Relaxed structures: Pnma BaCu2S2(100) on P4mm PbTiO3(100)

2 cells of BaCu2S2(100) on 5 of PbTiO3(100), with [010] along [010]; the film is strained by +0.1% and −2.7% in the plane and +1.4% along its normal. The learned potential PET-MAD placed the film on the substrate, for up to three pairs of terminations. DFT then relaxed up to 6 Å on each side of the interface, with the rest of the substrate held and the rest of the film rigid, and the same atoms of each slab alone.

The strained slab of Pnma BaCu2S2(100) alone (20 Ba, 40 Cu and 40 S atoms), relaxed in r2SCAN+rVV10:
100
Lattice="3.8953 0 0 0 20.6647 0 0 0 35.84" pbc="T T F"
Cu 0.525 4.259 6.809
Cu 0.526 14.57 6.824
S 2.473 3.162 7.036
S 2.474 13.473 7.061
Cu 0.525 18.974 7.147
Cu 0.525 8.671 7.196
S 0.525 6.529 7.45
S 0.525 16.841 7.448
Cu 2.474 1.008 7.748
Cu 2.473 11.333 7.809
Cu 2.472 5.341 8.038
Cu 2.473 15.667 8.049
S 0.526 0.083 8.401
S 0.525 10.419 8.496
Ba 2.473 18.458 9.548
Ba 0.524 2.976 9.636
Ba 2.473 8.1 9.572
Ba 0.525 13.329 9.663
S 2.472 5.192 10.496
S 2.473 15.547 10.5
Cu 0.524 10.449 11.233
Cu 0.524 0.124 11.309
Cu 0.525 5.947 11.44
Cu 0.526 16.294 11.435
S 2.471 1.343 11.753
S 2.471 11.676 11.753
S 0.526 8.222 12.101
S 0.526 18.555 12.101
Cu 2.472 3.582 12.442
Cu 2.472 13.914 12.442
Cu 2.473 9.454 12.7
Cu 2.473 19.786 12.7
S 0.525 4.387 13.404
S 0.525 14.719 13.404
Ba 2.472 6.616 14.185
Ba 2.472 16.949 14.185
Ba 0.524 1.448 14.331
Ba 0.524 11.781 14.331
S 2.474 9.552 15.113
S 2.474 19.884 15.113
Cu 0.526 4.289 15.818
Cu 0.526 14.622 15.818
Cu 0.524 8.746 16.076
Cu 0.524 19.078 16.076
S 2.473 3.054 16.414
S 2.473 13.387 16.414
S 0.523 6.508 16.765
S 0.523 16.84 16.765
Cu 2.471 0.819 17.104
Cu 2.471 11.151 17.104
Cu 2.471 5.274 17.361
Cu 2.471 15.606 17.361
S 0.524 0.012 18.063
S 0.524 10.344 18.063
Ba 2.473 8.114 18.84
Ba 2.473 18.446 18.84
Ba 0.526 2.95 18.999
Ba 0.526 13.282 18.999
S 2.471 5.179 19.775
S 2.471 15.511 19.775
Cu 0.523 0.106 20.475
Cu 0.523 10.438 20.475
Cu 0.525 5.987 20.734
Cu 0.525 16.319 20.734
S 2.471 1.343 21.074
S 2.471 11.676 21.074
S 0.526 8.222 21.423
S 0.526 18.555 21.423
Cu 2.472 3.582 21.763
Cu 2.472 13.914 21.763
Cu 2.473 9.454 22.021
Cu 2.473 19.786 22.021
S 0.525 4.387 22.725
S 0.525 14.719 22.725
Ba 2.472 6.616 23.506
Ba 2.472 16.949 23.506
Ba 0.523 1.449 23.659
Ba 0.523 11.781 23.659
S 2.473 9.554 24.414
S 2.473 19.887 24.414
Cu 0.522 4.274 25.095
Cu 0.522 14.606 25.095
Cu 0.524 8.83 25.396
Cu 0.524 19.163 25.396
S 2.473 3.013 25.726
S 2.473 13.345 25.726
S 0.523 6.514 26.001
S 0.523 16.847 26.001
Cu 2.469 0.764 26.491
Cu 2.469 11.096 26.491
Cu 2.462 5.197 26.695
Cu 2.462 15.529 26.695
S 0.522 10.299 27.467
S 0.522 20.631 27.467
Ba 2.47 7.971 28.033
Ba 2.47 18.303 28.033
Ba 0.52 3.064 28.3
Ba 0.52 13.396 28.3
S 2.467 5.152 29.01
S 2.467 15.485 29.01
